Relaxed crystal structures

Gd2O2Se (P-3m1), relaxed in PBE:
{"group": "P-3m1", "cell": {"a": 3.905, "c": 6.912}, "sites": [["Gd", "2d", "1/3", "2/3", 0.2899], ["O", "2d", "1/3", "2/3", 0.6255], ["Se", "1a", 0, 0, 0]]}

GdCo2Si2 (I4/mmm), relaxed in PBE:
{"group": "I4/mmm", "cell": {"a": 3.891, "c": 9.829}, "sites": [["Gd", "2a", 0, 0, 0], ["Co", "4d", 0, 0.5, 0.25], ["Si", "4e", 0, 0, 0.3706]]}

Gd2ScB6 (P6/mmm), relaxed in PBE:
{"group": "P6/mmm", "cell": {"a": 3.237, "c": 11.487}, "sites": [["Sc", "1a", 0, 0, 0], ["Gd", "2e", 0, 0, 0.3272], ["B", "4h", "1/3", "2/3", 0.1506], ["B", "2d", "1/3", "2/3", 0.5]]}

Gd2BeB7 (Pmc21), relaxed in PBE:
{"group": "Pmc2_1", "cell": {"a": 4.005, "b": 7.39, "c": 7.393}, "sites": [["Gd", "2a", 0, 0.0599, 0.8175], ["Gd", "2a", 0, 0.4399, 0.1995], ["Be", "2b", 0.5, 0.8379, 0.5944], ["B", "2b", 0.5, 0.6503, 0.4062], ["B", "4c", 0.2034, 0.7426, 0.01], ["B", "2b", 0.5, 0.9107, 0.0472], ["B", "2b", 0.5, 0.7026, 0.1811], ["B", "2b", 0.5, 0.5718, 0.9683], ["B", "2b", 0.5, 0.781, 0.8425]]}

Gd3Nb2B10 (P6/mmm), relaxed in PBE:
{"group": "P6/mmm", "cell": {"a": 3.174, "c": 18.716}, "sites": [["Gd", "1a", 0, 0, 0], ["Gd", "2e", 0, 0, 0.392], ["Nb", "2e", 0, 0, 0.196], ["B", "4h", "1/3", "2/3", 0.1078], ["B", "4h", "1/3", "2/3", 0.2845], ["B", "2d", "1/3", "2/3", 0.5]]}

Gd3V2B10 (P6/mmm), relaxed in PBE:
{"group": "P6/mmm", "cell": {"a": 3.122, "c": 18.258}, "sites": [["Gd", "1a", 0, 0, 0], ["Gd", "2e", 0, 0, 0.3882], ["V", "2e", 0, 0, 0.1942], ["B", "4h", "1/3", "2/3", 0.112], ["B", "4h", "1/3", "2/3", 0.2764], ["B", "2d", "1/3", "2/3", 0.5]]}

Gd2NbB6 (P6/mmm), relaxed in PBE:
{"group": "P6/mmm", "cell": {"a": 3.192, "c": 11.343}, "sites": [["Nb", "1a", 0, 0, 0], ["Gd", "2e", 0, 0, 0.3227], ["B", "4h", "1/3", "2/3", 0.1455], ["B", "2d", "1/3", "2/3", 0.5]]}

Gd3Zr2B10 (P6/mmm), relaxed in PBE:
{"group": "P6/mmm", "cell": {"a": 3.233, "c": 19.017}, "sites": [["Gd", "1a", 0, 0, 0], ["Gd", "2e", 0, 0, 0.3955], ["Zr", "2e", 0, 0, 0.1973], ["B", "4h", "1/3", "2/3", 0.1059], ["B", "4h", "1/3", "2/3", 0.289], ["B", "2d", "1/3", "2/3", 0.5]]}

GdNiSi3 (Cmmm), relaxed in PBE:
{"group": "Cmmm", "cell": {"a": 3.96, "b": 21.107, "c": 3.984}, "sites": [["Gd", "4j", 0, 0.3312, 0.5], ["Ni", "4i", 0, 0.1095, 0], ["Si", "4i", 0, 0.2178, 0], ["Si", "4i", 0, 0.4441, 0], ["Si", "4j", 0, 0.0559, 0.5]]}
